Relaxed structures from a DFT study of Sr in place of Hf paired with a vacancy of O at the 180° domain wall on (010) in polar orthorhombic (Pca21) Hf0.5Zr0.5O2

They can include metastable forms and reference structures, such as a clean host or a free molecule. Learned potentials proposed many of the starting structures, and made any amorphous part.

The defect with the wall at one place (Hf27O111SrZr28), relaxed in r2SCAN+rVV10:
167
Lattice="5.0629 5.2509 0 -5.0629 5.2509 0 0.001 0.0001 35.2089" pbc="T T T"
O -1.252 1.374 0.253
O -3.799 6.502 0.256
O 1.264 6.503 0.256
O -1.252 6.625 0.254
Hf 0.041 2.802 1.172
Zr -2.492 5.073 1.177
Zr 2.571 5.073 1.177
Hf 0.041 8.054 1.173
O -3.142 3.266 2.125
O 1.922 3.266 2.124
O -0.601 4.558 2.152
O -0.601 9.809 2.152
O -0.59 1.934 2.904
O -3.134 5.891 2.929
O 1.928 5.891 2.929
O -0.59 7.185 2.904
Hf 0.052 0.172 3.868
Hf 0.052 5.422 3.868
Zr -2.48 7.699 3.861
Zr 2.583 7.699 3.861
O -1.213 3.862 4.821
O -3.759 4.003 4.819
O 1.303 4.003 4.819
O -1.213 9.113 4.821
O 1.308 1.379 5.248
O -1.209 6.485 5.245
O 3.854 6.485 5.245
O 1.308 6.63 5.248
Hf 0.045 2.794 6.184
Zr -2.486 5.074 6.19
Zr 2.577 5.074 6.19
Hf 0.046 8.045 6.184
O -3.148 3.268 7.139
O 1.915 3.268 7.139
O -0.604 4.553 7.163
O -0.604 9.805 7.163
O -0.615 1.933 7.914
O -3.156 5.886 7.943
O 1.906 5.886 7.942
O -0.615 7.184 7.914
Hf 0.02 0.175 8.88
Hf 0.02 5.426 8.88
Zr -2.513 7.692 8.874
Zr 2.549 7.692 8.874
O 1.238 3.874 9.808
O -1.276 3.993 9.811
O 3.786 3.993 9.81
O 1.239 9.124 9.809
O 1.267 1.37 10.262
O -1.248 6.496 10.265
O 3.815 6.497 10.264
O 1.268 6.62 10.262
Hf -0.032 2.8 11.176
Zr -2.562 5.067 11.182
Zr 2.502 5.067 11.182
Hf -0.031 8.05 11.179
O -1.916 3.261 12.132
O -1.918 8.511 12.13
O 0.607 4.552 12.163
O 0.603 9.806 12.159
O 0.585 1.926 12.908
O -1.936 5.886 12.935
O 3.131 5.89 12.933
O 0.584 7.178 12.909
Hf -0.065 0.17 13.872
Hf -0.067 5.414 13.877
Zr -2.601 7.696 13.863
Zr 2.468 7.695 13.866
O 1.19 3.848 14.834
O -1.322 3.999 14.835
O 3.736 4.002 14.824
O 1.193 9.111 14.822
O 1.19 6.481 15.247
O 1.188 1.233 15.257
O -1.327 1.379 15.252
O -1.33 6.631 15.25
Hf -0.069 2.785 16.208
Zr -2.606 5.073 16.198
Zr 2.462 5.071 16.196
Hf -0.076 8.055 16.173
O -1.935 3.271 17.159
O 3.133 3.27 17.168
O 0.576 4.544 17.173
O 0.559 9.811 17.162
O -1.944 5.906 17.933
O 3.129 5.874 17.93
O 0.59 7.163 17.884
O 0.582 1.919 17.957
Hf -0.067 0.145 18.915
Hf -0.07 5.462 18.862
Zr -2.595 7.706 18.898
Zr 2.431 7.674 18.86
O 1.22 9.13 19.726
O 1.189 3.926 19.794
O -1.317 3.992 19.809
O 3.739 3.989 19.878
O 1.16 6.489 20.296
O -1.35 6.621 20.254
O 3.706 6.623 20.254
O 1.162 1.321 20.395
Hf -0.144 2.894 21.018
Hf -0.07 8.034 21.238
Zr -2.589 5.06 21.278
Zr 2.454 5.056 21.277
O 0.72 9.721 22.015
O -1.79 3.297 22.251
O 3.188 3.321 22.279
O 0.621 4.356 22.271
O 2.925 5.992 22.94
O -2.069 5.957 23.029
O 0.473 7.187 23.01
Sr 0.018 0.15 23.931
Hf 0.002 5.389 23.994
Zr 2.48 7.709 24.02
Zr -2.354 7.775 24.142
O 1.245 3.859 24.869
O -1.262 4.045 24.952
O 3.778 3.944 25.116
O 1.321 8.989 25.123
O 1.244 6.417 25.338
O -1.341 1.492 25.429
O -1.184 6.593 25.4
O -3.694 6.668 25.418
Hf 0.011 2.805 26.34
Zr -2.54 5.092 26.357
Zr 2.544 5.114 26.377
Hf 0.023 8.026 26.411
O 0.709 4.548 27.331
O -1.801 3.346 27.375
O -4.377 4.567 27.367
O -1.812 8.558 27.395
O 0.669 1.93 28.073
O -1.817 5.935 28.075
O 3.236 5.93 28.091
O 0.734 7.148 28.069
Hf 0.005 5.413 29.05
Hf 0.003 0.178 29.064
Zr -2.536 7.711 29.057
Zr 2.559 7.723 29.056
O 1.255 3.864 30.019
O -1.253 4.029 30.035
O 3.806 4.028 30.034
O 1.261 9.108 30.019
O -1.261 1.397 30.44
O -3.811 6.485 30.442
O 1.253 6.484 30.434
O -1.258 6.64 30.427
Hf -0.003 2.803 31.389
Zr -2.537 5.082 31.393
Zr 2.524 5.085 31.39
Hf -0.005 8.049 31.379
O -1.876 3.273 32.342
O -1.881 8.52 32.338
O 0.645 4.558 32.368
O 0.644 9.807 32.366
O 0.647 1.934 33.114
O -1.873 5.894 33.14
O 3.19 5.894 33.14
O 0.647 7.186 33.111
Hf 0.004 0.177 34.08
Hf 0.004 5.431 34.081
Zr -2.526 7.701 34.072
Zr 2.536 7.699 34.073
O -1.222 3.88 35.01
O -3.769 3.996 35.014
O 1.294 3.997 35.014
O -1.222 9.131 35.01

The defect with the wall at one place (Hf27O111SrZr28), relaxed in r2SCAN+rVV10:
167
Lattice="5.0629 5.2509 0 -5.0629 5.2509 0 0.001 0.0001 35.2089" pbc="T T T"
O -1.204 1.37 0.212
O -3.751 6.497 0.213
O 1.312 6.497 0.214
O -1.204 6.62 0.212
Hf 0.095 2.8 1.126
Zr -2.439 5.067 1.131
Zr 2.625 5.066 1.132
Hf 0.095 8.049 1.129
O -3.081 3.26 2.079
O 1.98 3.261 2.08
O -0.543 4.552 2.112
O -0.539 9.806 2.108
O -0.521 1.926 2.858
O -3.067 5.889 2.882
O 2 5.885 2.885
O -0.52 7.177 2.858
Hf 0.129 0.169 3.822
Hf 0.13 5.412 3.826
Zr -2.405 7.695 3.815
Zr 2.665 7.695 3.812
O -1.126 3.847 4.783
O -3.672 4 4.772
O 1.386 3.998 4.783
O -1.129 9.11 4.771
O -1.124 1.232 5.206
O -1.126 6.48 5.196
O -3.672 6.629 5.201
O 1.394 6.63 5.199
Zr -2.399 5.069 6.145
Zr 2.669 5.072 6.148
Hf 0.139 8.054 6.122
Hf 0.132 2.783 6.157
O -3.07 3.269 7.117
O 1.998 3.271 7.108
O -0.513 4.543 7.122
O -0.496 9.81 7.112
O -0.528 7.162 7.833
O -0.519 1.918 7.906
O -3.067 5.873 7.878
O 2.008 5.906 7.881
Hf 0.134 5.46 8.812
Zr -2.368 7.673 8.809
Zr 2.659 7.705 8.847
Hf 0.129 0.145 8.864
O -1.126 3.926 9.742
O -1.157 9.129 9.676
O -3.676 3.989 9.828
O 1.38 3.992 9.758
O -1.097 6.489 10.244
O -3.643 6.624 10.201
O 1.412 6.621 10.202
O -1.1 1.321 10.344
Hf 0.206 2.894 10.967
Zr -2.392 5.057 11.227
Zr 2.652 5.059 11.227
Hf 0.133 8.033 11.187
O -0.654 9.725 11.962
O -3.123 3.32 12.228
O 1.855 3.297 12.2
O -0.556 4.36 12.217
O -2.866 5.991 12.889
O 2.132 5.956 12.978
O -0.411 7.188 12.961
Sr 0.042 0.15 13.882
Hf 0.059 5.39 13.944
Zr -2.421 7.707 13.972
Zr 2.413 7.775 14.093
O -1.185 3.859 14.818
O 1.321 4.044 14.901
O -3.718 3.943 15.067
O -1.262 8.989 15.074
O -1.185 6.417 15.287
O -1.31 1.419 15.369
O 1.399 1.492 15.379
O 1.243 6.593 15.35
Hf 0.048 2.807 16.289
Zr -2.485 5.115 16.328
Zr 2.599 5.093 16.308
Hf 0.037 8.028 16.361
O 1.861 3.347 17.325
O -0.649 4.551 17.28
O 1.872 8.559 17.345
O -0.626 9.82 17.317
O -0.609 1.933 18.023
O -3.176 5.932 18.041
O 1.878 5.936 18.026
O -0.674 7.151 18.019
Hf 0.056 0.181 19.015
Hf 0.055 5.416 19.001
Zr -2.499 7.726 19.007
Zr 2.596 7.713 19.007
O -1.194 3.867 19.968
O -3.747 4.031 19.984
O 1.313 4.031 19.985
O -1.201 9.111 19.969
O -1.192 1.237 20.393
O 1.321 1.4 20.39
O -1.193 6.487 20.384
O 1.318 6.642 20.377
Hf 0.063 2.805 21.34
Zr -2.464 5.088 21.34
Zr 2.597 5.085 21.343
Hf 0.065 8.052 21.33
O -3.122 3.271 22.288
O 1.936 3.275 22.292
O -0.585 4.56 22.318
O -0.584 9.81 22.316
O -0.587 1.937 23.064
O -3.129 5.896 23.09
O 1.933 5.897 23.09
O -0.587 7.188 23.061
Hf 0.057 0.179 24.03
Hf 0.057 5.433 24.031
Zr -2.475 7.702 24.023
Zr 2.587 7.703 24.023
O 1.283 3.882 24.96
O -1.233 3.999 24.964
O 3.83 3.998 24.964
O 1.282 9.134 24.96
O -1.204 1.253 25.415
O 1.313 1.376 25.412
O -1.203 6.505 25.415
O 1.312 6.627 25.412
Hf 0.019 2.804 26.331
Zr -2.511 5.075 26.336
Zr 2.552 5.075 26.336
Hf 0.02 8.056 26.332
O -1.861 3.268 27.283
O 0.662 4.56 27.311
O -1.861 8.519 27.283
O 0.662 9.811 27.311
O 0.651 1.937 28.062
O -1.867 5.893 28.087
O 3.196 5.893 28.087
O 0.651 7.187 28.063
Hf 0.01 0.173 29.027
Hf 0.01 5.424 29.027
Zr -2.521 7.7 29.02
Zr 2.542 7.7 29.02
O 1.275 3.863 29.979
O -1.241 4.004 29.977
O 3.822 4.004 29.977
O 1.275 9.114 29.979
O -1.245 1.38 30.407
O -3.792 6.486 30.404
O 1.272 6.487 30.404
O -1.245 6.631 30.407
Hf 0.018 2.795 31.343
Zr -2.514 5.075 31.349
Zr 2.549 5.075 31.349
Hf 0.018 8.046 31.343
O -1.852 3.269 32.297
O 0.667 4.554 32.321
O -1.852 8.52 32.297
O 0.667 9.806 32.321
O 0.679 1.934 33.072
O -1.843 5.886 33.1
O 3.22 5.886 33.101
O 0.679 7.185 33.072
Hf 0.044 0.175 34.039
Hf 0.045 5.427 34.039
Zr -2.485 7.692 34.032
Zr 2.578 7.693 34.032
O -1.174 3.874 34.966
O -3.722 3.993 34.968
O 1.341 3.993 34.969
O -1.174 9.124 34.966

The defect with the wall at one place (Hf27O111SrZr28), relaxed in r2SCAN+rVV10:
167
Lattice="5.0629 5.2509 0 -5.0629 5.2509 0 0.001 0.0001 35.2089" pbc="T T T"
O -1.273 1.373 0.234
O -3.82 6.502 0.237
O 1.243 6.501 0.237
O -1.273 6.624 0.234
Hf 0.02 2.801 1.153
Zr -2.513 5.072 1.157
Zr 2.55 5.072 1.157
Hf 0.02 8.052 1.153
O 1.9 3.265 2.104
O -0.622 4.557 2.132
O 1.9 8.516 2.104
O -0.623 9.808 2.132
O -0.611 1.933 2.885
O -3.156 5.89 2.909
O 1.907 5.89 2.909
O -0.611 7.184 2.884
Hf 0.03 0.17 3.849
Hf 0.03 5.421 3.848
Zr -2.502 7.697 3.841
Zr 2.56 7.697 3.841
O -1.235 3.861 4.801
O -3.782 4.001 4.798
O 1.281 4.001 4.798
O -1.235 9.111 4.801
O 1.285 1.376 5.229
O -1.232 6.483 5.225
O 3.831 6.484 5.225
O 1.285 6.628 5.229
Hf 0.023 2.793 6.162
Zr -2.508 5.071 6.17
Zr 2.555 5.072 6.17
Hf 0.023 8.042 6.166
O 1.893 3.265 7.116
O -0.628 4.551 7.144
O 1.895 8.515 7.116
O -0.625 9.803 7.143
O -0.636 1.931 7.893
O -3.181 5.883 7.923
O 1.886 5.881 7.923
O -0.638 7.18 7.895
Hf -0.004 0.176 8.859
Hf -0.002 5.42 8.864
Zr -2.541 7.687 8.852
Zr 2.53 7.69 8.853
O 1.215 3.864 9.787
O -1.296 3.985 9.795
O 3.76 3.988 9.783
O 1.217 9.125 9.777
O -1.274 6.493 10.243
O 3.792 6.493 10.243
O 1.244 6.622 10.24
O 1.243 1.368 10.251
Hf -0.059 8.062 11.137
Hf -0.053 2.793 11.173
Zr -2.587 5.064 11.162
Zr 2.481 5.061 11.159
O -1.949 3.251 12.103
O 3.119 3.251 12.111
O 0.564 4.559 12.118
O 0.548 9.826 12.108
O 0.561 1.932 12.94
O -1.966 5.891 12.915
O 3.108 5.858 12.912
O 0.567 7.178 12.869
Hf -0.07 5.463 13.827
Zr 2.432 7.669 13.824
Hf -0.066 0.146 13.878
Zr -2.594 7.7 13.862
O 1.224 9.136 14.682
O 1.192 3.931 14.75
O -1.315 3.985 14.764
O 3.742 3.981 14.836
O -1.344 6.615 15.221
O 3.712 6.618 15.221
O 1.165 6.493 15.262
O 1.17 1.324 15.361
Hf -0.139 2.894 15.976
Zr -2.585 5.058 16.239
Zr 2.459 5.056 16.238
Hf -0.067 8.033 16.199
O 0.718 9.725 16.971
O -1.791 3.293 17.209
O 3.187 3.318 17.238
O 0.619 4.36 17.227
O 2.923 5.986 17.905
O -2.068 5.954 17.99
O 0.473 7.191 17.974
Sr 0.022 0.149 18.892
Hf 0.006 5.389 18.954
Zr 2.484 7.707 18.982
Zr -2.349 7.774 19.103
O 1.249 3.858 19.827
O -1.258 4.044 19.912
O 3.782 3.942 20.078
O 1.326 8.988 20.085
O 1.249 6.416 20.298
O -1.335 1.492 20.389
O -1.179 6.592 20.36
O -3.689 6.668 20.378
Hf 0.016 2.806 21.299
Zr -2.535 5.092 21.318
Zr 2.549 5.115 21.339
Hf 0.027 8.026 21.372
O -1.793 3.348 22.338
O 0.716 4.548 22.293
O -4.369 4.566 22.331
O -1.804 8.56 22.359
O 0.675 1.93 23.031
O -1.812 5.937 23.034
O 3.241 5.933 23.05
O 0.739 7.147 23.028
Hf 0.004 0.178 24.025
Hf 0.006 5.413 24.011
Zr -2.535 7.713 24.017
Zr 2.559 7.726 24.016
O 1.255 3.861 24.986
O -1.252 4.035 25.003
O 3.807 4.035 25.002
O 1.262 9.105 24.986
O -1.26 1.407 25.397
O -3.811 6.479 25.4
O 1.253 6.478 25.392
O -1.257 6.649 25.384
Hf -0.001 8.046 26.344
Hf 0.001 2.8 26.354
Zr -2.534 5.088 26.358
Zr 2.528 5.091 26.355
O -1.845 3.291 27.328
O -1.849 8.538 27.324
O 0.677 4.54 27.356
O 0.677 9.79 27.354
O 0.668 1.915 28.057
O -1.85 5.917 28.08
O 3.213 5.916 28.081
O 0.668 7.166 28.053
Hf -0.012 0.169 29.044
Hf -0.012 5.422 29.045
Zr -2.544 7.711 29.035
Zr 2.518 7.709 29.036
O 1.242 3.857 30.007
O -1.274 4.017 30.004
O 3.789 4.017 30.003
O 1.242 9.108 30.007
O -1.28 1.388 30.421
O -3.826 6.485 30.419
O 1.237 6.486 30.419
O -1.279 6.639 30.421
Hf -0.024 2.798 31.365
Zr -2.555 5.079 31.371
Zr 2.508 5.079 31.371
Hf -0.024 8.049 31.366
O -1.897 3.271 32.321
O 0.622 4.559 32.346
O -1.897 8.522 32.321
O 0.622 9.81 32.346
O 0.626 1.935 33.093
O -1.895 5.893 33.121
O 3.167 5.893 33.121
O 0.626 7.186 33.094
Hf -0.017 0.177 34.061
Hf -0.017 5.428 34.061
Zr -2.547 7.698 34.054
Zr 2.516 7.698 34.054
O -1.242 3.879 34.991
O -3.79 3.996 34.994
O 1.273 3.995 34.994
O -1.243 9.13 34.99

The defect with the wall at one place (Hf27O111SrZr28), relaxed in r2SCAN+rVV10:
167
Lattice="5.0629 5.2509 0 -5.0629 5.2509 0 0.001 0.0001 35.2089" pbc="T T T"
O -1.272 1.375 0.233
O -3.819 6.505 0.236
O 1.244 6.505 0.236
O -1.272 6.626 0.233
Hf 0.02 2.805 1.153
Zr -2.512 5.076 1.159
Zr 2.551 5.076 1.158
Hf 0.02 8.056 1.153
O 1.898 3.271 2.106
O -0.624 4.56 2.134
O 1.898 8.522 2.106
O -0.624 9.811 2.134
O -0.613 1.937 2.882
O -3.157 5.896 2.907
O 1.906 5.896 2.907
O -0.612 7.188 2.882
Hf 0.032 0.175 3.848
Hf 0.032 5.426 3.848
Zr -2.5 7.704 3.841
Zr 2.562 7.704 3.841
O -1.233 3.862 4.806
O -3.78 4.012 4.805
O 1.283 4.012 4.805
O -1.233 9.113 4.807
O 1.286 1.391 5.224
O -1.23 6.484 5.221
O 3.833 6.484 5.222
O 1.286 6.642 5.224
Hf 0.021 2.796 6.167
Zr -2.51 5.083 6.173
Zr 2.552 5.083 6.175
Hf 0.021 8.046 6.169
O 1.865 3.289 7.141
O 1.866 8.54 7.141
O -0.655 4.543 7.165
O -0.654 9.793 7.167
O -0.656 1.924 7.878
O -3.201 5.914 7.902
O 1.866 5.91 7.903
O -0.658 7.171 7.877
Hf 0.01 0.178 8.861
Hf 0.009 5.421 8.864
Zr -2.524 7.702 8.856
Zr 2.543 7.71 8.858
O -1.251 3.863 9.822
O -3.801 4.019 9.81
O 1.264 4.008 9.818
O -1.251 9.115 9.822
O 1.268 1.386 10.245
O -1.247 6.489 10.238
O 3.817 6.487 10.245
O 1.266 6.634 10.231
Hf 0.006 2.793 11.198
Zr -2.526 5.081 11.197
Zr 2.54 5.068 11.176
Hf 0.013 8.055 11.169
O 1.884 3.271 12.133
O 1.903 8.507 12.089
O -0.645 4.56 12.156
O -0.641 9.813 12.179
O -0.63 1.936 12.942
O 1.834 5.898 12.91
O -0.657 7.204 12.899
O -3.19 5.893 12.966
Zr 2.476 7.649 13.84
Hf -0.003 0.139 13.913
Hf -0.032 5.467 13.855
Zr -2.549 7.703 13.884
O 1.227 9.081 14.682
O 1.19 3.923 14.754
O -1.32 3.986 14.77
O 3.744 3.963 14.835
O -1.303 6.483 15.249
O 1.226 1.435 15.349
O 3.758 6.48 15.268
O 1.214 6.592 15.291
Hf -0.151 2.89 15.975
Zr -2.585 5.044 16.249
Hf -0.066 8.034 16.198
Zr 2.46 5.039 16.25
O 0.641 9.801 16.898
O -1.845 3.254 17.191
O 3.152 3.287 17.223
O 0.569 4.365 17.215
O -2.085 5.923 18.007
O 2.857 5.939 17.955
O 0.44 7.227 18.003
Sr 0.024 0.136 18.892
Hf 0.018 5.392 18.96
Zr 2.485 7.692 19
Zr -2.342 7.759 19.104
O 1.26 3.857 19.824
O -1.244 4.032 19.904
O 1.334 8.988 20.087
O -1.273 9.178 20.078
O 1.253 6.42 20.317
O -1.323 1.478 20.394
O -1.174 6.577 20.368
O -3.684 6.664 20.375
Hf 0.025 2.801 21.298
Zr -2.527 5.086 21.318
Zr 2.557 5.105 21.34
Hf 0.033 8.021 21.375
O -1.79 3.34 22.333
O 0.72 4.543 22.292
O -4.366 4.561 22.33
O -1.802 8.553 22.359
O 0.678 1.925 23.031
O -1.811 5.929 23.037
O 0.738 7.146 23.036
O 3.242 5.926 23.052
Hf 0.008 0.174 24.025
Hf 0.011 5.409 24.012
Zr -2.531 7.707 24.02
Zr 2.563 7.722 24.017
O 1.259 3.857 24.986
O -1.248 4.031 25.002
O 3.811 4.031 25.002
O 1.266 9.102 24.987
O -1.256 1.403 25.396
O -3.806 6.476 25.4
O 1.258 6.475 25.393
O -1.252 6.644 25.385
Hf 0.003 8.044 26.345
Hf 0.005 2.797 26.355
Zr -2.53 5.084 26.359
Zr 2.532 5.087 26.356
O -1.842 3.288 27.328
O -1.846 8.535 27.324
O 0.68 4.538 27.356
O 0.68 9.787 27.354
O 0.671 1.913 28.057
O -1.848 5.915 28.081
O 3.216 5.914 28.081
O 0.671 7.165 28.054
Hf -0.009 0.167 29.044
Hf -0.009 5.42 29.045
Zr -2.541 7.709 29.037
Zr 2.521 7.708 29.037
O 1.245 3.857 30.007
O -1.272 4.016 30.003
O 3.791 4.016 30.003
O 1.245 9.107 30.007
O -1.277 1.387 30.42
O -3.823 6.484 30.419
O 1.239 6.485 30.419
O -1.277 6.639 30.421
Hf -0.021 2.798 31.365
Zr -2.552 5.079 31.371
Zr 2.511 5.079 31.372
Hf -0.021 8.05 31.366
O -1.895 3.272 32.32
O 0.624 4.56 32.345
O -1.895 8.523 32.32
O 0.623 9.811 32.346
O 0.629 1.936 33.093
O -1.894 5.894 33.121
O 3.169 5.894 33.121
O 0.629 7.187 33.093
Hf -0.016 0.179 34.061
Hf -0.016 5.43 34.061
Zr -2.546 7.701 34.054
Zr 2.517 7.701 34.054
O -1.241 3.882 34.991
O -3.789 3.999 34.994
O 1.274 3.998 34.994
O -1.241 9.133 34.991

The defect with the wall at one place (Hf27O111SrZr28), relaxed in r2SCAN+rVV10:
167
Lattice="5.0629 5.2509 0 -5.0629 5.2509 0 0.001 0.0001 35.2089" pbc="T T T"
O -1.223 1.374 0.231
O -3.77 6.501 0.233
O 1.292 6.501 0.233
O -1.223 6.625 0.231
Hf 0.075 2.803 1.147
Hf 0.075 8.054 1.146
Zr -2.458 5.072 1.151
Zr 2.605 5.072 1.151
O -3.103 3.266 2.1
O 1.96 3.266 2.101
O -0.563 4.557 2.129
O -0.563 9.808 2.129
O -0.542 1.931 2.877
O -3.086 5.893 2.901
O 1.977 5.893 2.901
O -0.542 7.182 2.877
Hf 0.11 0.168 3.841
Hf 0.11 5.42 3.841
Zr -2.421 7.7 3.833
Zr 2.641 7.7 3.833
O -1.148 3.855 4.801
O -3.695 4.008 4.798
O 1.367 4.007 4.799
O -1.148 9.106 4.801
O -1.145 1.228 5.216
O -1.145 6.478 5.215
O -3.691 6.635 5.218
O 1.372 6.635 5.218
Hf 0.112 2.791 6.159
Zr -2.42 5.075 6.165
Zr 2.644 5.075 6.166
Hf 0.112 8.04 6.162
O -3.1 3.28 7.134
O 1.961 3.281 7.136
O -0.56 4.533 7.165
O -0.556 9.787 7.161
O -0.55 1.909 7.869
O -3.094 5.905 7.894
O 1.973 5.902 7.897
O -0.549 7.16 7.869
Zr -2.407 7.699 8.847
Zr 2.662 7.699 8.844
Hf 0.126 0.166 8.854
Hf 0.128 5.409 8.858
O -1.126 3.841 9.822
O -3.673 4.008 9.811
O 1.386 4.005 9.823
O -1.129 9.103 9.81
O -1.123 1.228 10.236
O -1.125 6.475 10.225
O -3.671 6.633 10.23
O 1.394 6.635 10.228
Hf 0.133 2.782 11.193
Zr -2.399 5.07 11.18
Zr 2.669 5.073 11.183
Hf 0.139 8.053 11.158
O 1.998 3.27 12.144
O -0.5 9.81 12.148
O -3.074 3.27 12.152
O -0.517 4.541 12.159
O -0.521 1.918 12.94
O -3.073 5.872 12.913
O 2 5.908 12.914
O -0.537 7.16 12.866
Hf 0.128 5.463 13.847
Zr -2.376 7.669 13.843
Hf 0.123 0.141 13.9
Zr 2.653 7.705 13.882
O -1.163 9.124 14.707
O -1.132 3.93 14.781
O 1.372 3.99 14.78
O -3.681 3.983 14.86
O -3.648 6.608 15.244
O 1.404 6.622 15.237
O -1.1 6.488 15.287
O -1.11 1.326 15.368
Hf 0.207 2.89 15.994
Hf 0.123 8.041 16.223
Zr -2.391 5.051 16.26
Zr 2.645 5.057 16.255
O -0.639 9.76 16.975
O 1.889 3.272 17.192
O -3.135 3.327 17.264
O -0.556 4.324 17.264
O 2.071 5.928 17.998
O -2.805 5.982 17.952
O -0.412 7.218 18.014
Sr 0.106 0.118 18.909
Hf 0.003 5.403 18.982
Zr -2.44 7.735 19.011
Zr 2.398 7.725 19.107
O 1.212 3.897 19.855
O -1.305 4.013 19.883
O 3.734 3.909 20.045
O 1.275 9.006 20.132
O -1.303 1.432 20.32
O 1.39 1.476 20.445
O -1.212 6.485 20.362
O 1.223 6.529 20.377
Hf 0.002 2.811 21.303
Zr -2.548 5.096 21.343
Zr 2.534 5.09 21.307
Hf -0.064 8.021 21.387
O -1.836 3.327 22.314
O 0.673 4.565 22.286
O 0.632 9.825 22.328
O -1.873 8.557 22.355
O 3.196 5.932 23.034
O 0.63 1.948 23.055
O -1.854 5.929 23.06
O 0.662 7.177 23.065
Hf -0.027 0.186 24.023
Hf -0.011 5.417 24.017
Zr -2.562 7.711 24.038
Zr 2.527 7.722 24.011
O 1.238 3.866 24.991
O -1.271 4.029 24.995
O 3.787 4.032 24.998
O 1.246 9.113 24.987
O -1.284 1.406 25.393
O -3.829 6.483 25.405
O 1.24 6.48 25.397
O -1.274 6.646 25.398
Hf -0.009 8.048 26.344
Hf -0.016 2.799 26.354
Zr -2.545 5.088 26.356
Zr 2.517 5.093 26.359
O -1.855 3.292 27.325
O -1.856 8.54 27.323
O 0.667 4.54 27.353
O 0.668 9.791 27.352
O 0.665 1.921 28.058
O -1.854 5.913 28.084
O 3.214 5.916 28.082
O 0.668 7.17 28.053
Hf -0.002 0.172 29.044
Hf -0.005 5.425 29.044
Zr -2.535 7.71 29.035
Zr 2.527 7.709 29.038
O 1.258 3.86 30.004
O -1.259 4.016 30.002
O 3.804 4.016 30.001
O 1.258 9.111 30.005
O -1.264 1.389 30.421
O -3.81 6.486 30.418
O 1.252 6.486 30.417
O -1.264 6.641 30.42
Hf -0.001 2.798 31.363
Zr -2.533 5.082 31.37
Zr 2.53 5.081 31.369
Hf -0.002 8.049 31.364
O -1.868 3.274 32.318
O 0.651 4.558 32.343
O -1.868 8.525 32.318
O 0.651 9.809 32.343
O 0.663 1.937 33.09
O -1.858 5.892 33.119
O 3.204 5.892 33.119
O 0.663 7.188 33.09
Hf 0.026 0.179 34.058
Hf 0.026 5.43 34.058
Zr -2.504 7.698 34.052
Zr 2.559 7.698 34.051
O -1.193 3.878 34.986
O -3.741 3.997 34.989
O 1.322 3.997 34.989
O -1.193 9.13 34.986
